Relaxed structures from a DFT study of a free-standing (112) film of 6 cation layers cut from anatase (I41/amd) TiO2; in-plane lattice relaxed, with areas as cut, bare

They can include metastable forms, forms that only their symmetry keeps from distorting, and reference structures, such as a clean host or a free molecule. Many lattices were held, and may come from another functional. Learned potentials proposed many of the starting structures, and made any amorphous part.

A film (24 O and 12 Ti atoms), relaxed in r2SCAN+rVV10 with the lattice free:
36
Lattice="5.4114 0.0002 0 0.0002 5.4456 0 0 0 27.4" pbc="T T F"
O 1.452 0.173 7.013
O 2.611 2.896 7.012
Ti 1.57 1.688 7.991
Ti 2.494 4.411 7.991
O 2.748 0.85 9.01
O 1.317 3.572 9.011
O 5.395 1.494 9.206
O 4.081 4.216 9.206
Ti 4.162 0.438 10.248
Ti 5.313 3.161 10.248
O 4.047 2.164 11.213
O 0.018 4.887 11.213
O 2.737 0.082 11.595
O 1.327 2.804 11.595
Ti 2.641 1.797 12.551
Ti 1.423 4.52 12.551
O 1.349 0.8 13.519
O 2.716 3.523 13.519
O 4.054 1.476 13.881
O 0.01 4.198 13.881
Ti 5.347 0.479 14.849
Ti 4.129 3.202 14.849
O 0.031 2.194 15.805
O 4.033 4.917 15.805
O 1.341 0.111 16.188
O 2.724 2.835 16.187
Ti 1.457 1.838 17.152
Ti 2.608 4.561 17.152
O 2.689 0.783 18.194
O 1.376 3.505 18.194
O 0.043 1.426 18.39
O 4.022 4.149 18.389
Ti 4.276 0.588 19.409
Ti 5.2 3.311 19.41
O 4.157 2.103 20.387
O 5.317 4.826 20.388
